Relaxed point defects in CsAlAs2S4Se (P1)

Each is one defect in a periodic cell, named by the atoms that it adds and removes. Nearby atoms may have rearranged, and its site needn't be the most stable one. Unless it was free, the lattice is the bulk crystal's, which may come from another functional.

Ge in place of one As atom (Al6As11Cs6GeS24Se6, charge +1), loosely relaxed in r2SCAN:
54
Lattice="5.0921 8.9184 -6.0601 2.3889 -2.6965 -11.8947 -12.7639 0.0185 -0.086" pbc="T T T"
S -0.553 4.744 -15.458
S 5.606 4.712 -15.288
As 4.613 6.776 -15.275
S -3.891 6.26 -14.82
Ge -1.767 6.366 -14.692
S 2.605 6.222 -14.392
Al -3.311 1.313 -14.118
Al 3.054 1.272 -14.071
S -5.375 0.613 -13.456
S 0.999 0.562 -13.378
S -2.509 2.618 -12.452
S 3.892 2.537 -12.387
Cs -5.684 4.148 -12.094
Cs 0.809 4.125 -12.013
As -8.391 1.101 -10.829
As -1.947 1.142 -10.84
Se -5.854 7.473 -10.066
Se -4.153 0.564 -10.004
Se 0.541 7.46 -10.018
Se 2.141 0.59 -9.939
S -7.55 2.585 -9.335
S -1.149 2.619 -9.319
As -2.11 4.709 -9.348
As 4.267 4.667 -9.305
S -4.142 4.172 -8.528
S 2.238 4.159 -8.475
Al -5.364 6.041 -8.231
Al 1.027 6.036 -8.171
Al -3.614 -0.773 -8.125
Al -10.149 -0.738 -8.145
S -7.407 5.326 -7.513
S -1.027 5.329 -7.465
S 0.631 -1.557 -7.324
S -5.757 -1.29 -7.321
S -4.517 7.366 -6.583
S -9.206 0.472 -6.514
S 1.857 7.347 -6.518
S -2.906 0.546 -6.445
Cs 0.401 2.102 -6.092
Cs -6.028 2.205 -6.104
As -4.022 5.89 -4.984
As 2.379 5.901 -4.88
As -8.738 -0.963 -4.833
As -2.358 -0.929 -4.83
Se 0.185 5.399 -4.016
Se -6.163 5.491 -4.048
S -7.893 0.568 -3.396
S -1.512 0.574 -3.361
As -8.857 2.662 -3.435
As -2.449 2.674 -3.389
S -10.874 2.125 -2.605
S -4.5 2.152 -2.605
Cs -6.305 0.087 -0.269
Cs -0.027 0.009 -0.227

Ge in place of one As atom (Al6As11Cs6GeS24Se6, atomic moments summing to 0.6 μB), loosely relaxed in r2SCAN:
54
Lattice="5.0921 8.9184 -6.0601 2.3889 -2.6965 -11.8947 -12.7639 0.0185 -0.086" pbc="T T T"
S -0.671 4.67 -15.428
S 5.581 4.706 -15.286
As 4.607 6.791 -15.279
Ge -1.73 6.693 -15.178
S -3.861 6.249 -14.659
S 2.595 6.246 -14.428
Al -3.322 1.295 -14.117
Al 3.058 1.273 -14.06
S -5.376 0.577 -13.424
S 1.009 0.561 -13.356
S -2.525 2.594 -12.44
S 3.868 2.566 -12.386
Cs -5.66 4.176 -12.144
Cs 0.718 4.173 -12.111
As -8.399 1.116 -10.838
As -1.98 1.129 -10.818
Se -5.836 7.464 -10.082
Se -4.174 0.589 -9.958
Se 0.56 7.464 -10.021
Se 2.158 0.627 -9.903
S -7.538 2.614 -9.364
As -2.1 4.707 -9.36
S -1.135 2.62 -9.329
As 4.275 4.69 -9.312
S -4.136 4.177 -8.553
S 2.244 4.176 -8.488
Al -10.11 -0.792 -8.157
Al -5.352 6.049 -8.233
Al 1.032 6.049 -8.17
Al -3.681 -0.778 -8.073
S -7.397 5.33 -7.518
S -1.018 5.326 -7.473
S 0.612 -1.513 -7.343
S -5.73 -1.421 -7.331
S -4.519 7.353 -6.581
S -9.235 0.493 -6.512
S 1.85 7.355 -6.507
S -2.834 0.54 -6.435
Cs -5.993 2.119 -6.131
Cs 0.406 2.098 -6.09
As -3.99 5.878 -4.962
As -8.722 -0.951 -4.864
As 2.384 5.892 -4.88
As -2.328 -0.93 -4.809
Se -6.182 5.419 -4.063
Se 0.188 5.382 -4.017
S -7.889 0.562 -3.391
As -8.857 2.652 -3.408
S -1.498 0.56 -3.314
As -2.458 2.648 -3.35
S -10.879 2.115 -2.574
S -4.496 2.122 -2.541
Cs -6.36 0.049 -0.174
Cs 0.014 0.013 -0.106

Ge in place of one As atom (Al12As23Cs12GeS48Se12, charge -1), relaxed in r2SCAN:
108
Lattice="4.0451 -9.5471 -11.7909 -11.474 -8.9092 6.0171 -14.4201 6.8691 -0.1898" pbc="T T T"
As -6.681 -5.752 -10.746
Se -8.933 -6.304 -9.931
Se -2.528 -6.259 -9.876
S -5.895 -4.292 -9.286
S -12.279 -4.201 -9.281
As -5.21 -8.994 -9.164
S -4.22 -11.076 -9.148
As 1.152 -8.987 -9.128
S -13.602 -9.531 -8.356
S -8.924 -2.678 -8.376
S -7.222 -9.535 -8.314
S -0.872 -9.536 -8.293
Al -8.446 -7.652 -8.052
Al -14.807 -7.647 -8.073
Al -10.098 -0.84 -8.129
Al -2.067 -7.651 -8.002
S -12.211 -1.444 -7.453
S -16.863 -8.349 -7.375
S -10.482 -8.388 -7.315
S -4.113 -8.365 -7.295
S -13.975 -6.319 -6.44
S -7.627 -6.344 -6.386
S -12.364 -13.162 -6.325
S -5.965 -13.178 -6.273
S -1.276 -6.335 -6.336
Cs -10.737 -4.731 -6.096
Cs -4.432 -4.688 -6.111
Cs -21.774 -11.6 -5.952
Cs -9.099 -11.614 -5.957
Cs -15.539 -11.6 -5.931
Cs -2.702 -11.638 -5.912
As -15.131 -0.928 -4.912
As -8.733 -0.939 -4.887
As -19.852 -7.783 -4.827
As -13.437 -7.762 -4.789
As -7.071 -7.786 -4.757
As -11.804 -14.62 -4.699
Se -10.925 -1.508 -4.019
Se -4.541 -1.485 -3.955
Se -2.899 -8.355 -3.862
Se -15.616 -8.295 -3.939
Se -9.267 -8.33 -3.904
Se -7.624 -15.174 -3.784
Ge -18.365 -10.985 -3.374
S -14.291 0.55 -3.407
S -7.901 0.538 -3.365
S -18.998 -6.279 -3.341
S -12.592 -6.255 -3.306
S -6.232 -6.291 -3.265
As -13.596 -4.194 -3.308
As -7.214 -4.212 -3.269
S -10.965 -13.13 -3.208
As -5.558 -11.075 -3.168
As -11.943 -11.042 -3.224
As -0.846 -4.236 -3.244
S -10.906 2.073 -2.604
S -15.613 -4.747 -2.461
S -13.955 -11.566 -2.392
S -9.227 -4.76 -2.417
S -2.865 -4.764 -2.396
S -7.581 -11.6 -2.327
Al -12.094 3.962 -2.264
Al -16.834 -2.875 -2.183
Al -10.446 -2.883 -2.145
Al -4.062 -2.879 -2.096
Al -15.204 -9.705 -2.047
Al -8.794 -9.725 -2.038
S -14.155 3.26 -1.575
S -18.883 -3.583 -1.48
S -17.207 -10.4 -1.401
S -12.497 -3.579 -1.43
S -6.113 -3.595 -1.393
S -10.844 -10.432 -1.341
S -20.799 -8.38 -0.457
S -16.016 -1.552 -0.536
S -9.63 -1.565 -0.489
S -14.307 -8.381 -0.415
S -7.97 -8.409 -0.387
S -3.247 -1.568 -0.437
Cs -12.758 0.03 -0.171
Cs -17.488 -6.891 -0.127
Cs -11.102 -6.839 -0.053
Cs -6.381 0.009 -0.127
Cs -9.491 -13.673 0.029
Cs -4.728 -6.847 -0.027
As -17.135 3.853 1.014
As -21.861 -2.996 1.061
As -15.479 -3.008 1.097
As -9.096 -3.017 1.146
As -13.818 -9.845 1.218
Se -17.677 -3.561 1.926
Se -11.295 -3.568 1.983
Se -4.916 -3.588 2.029
Se -9.639 -10.417 2.072
As -20.347 -6.291 2.613
S -21.03 -1.504 2.561
S -14.647 -1.521 2.596
As -15.626 0.564 2.597
S -12.987 -8.368 2.737
As -13.963 -6.292 2.692
As -7.586 -6.292 2.731
S -15.99 -6.813 3.531
S -9.609 -6.829 3.566
Al -17.21 -4.937 3.81
Al -10.814 -4.947 3.866
S -19.262 -5.654 4.495
S -12.864 -5.661 4.563
S -22.754 -3.66 5.4
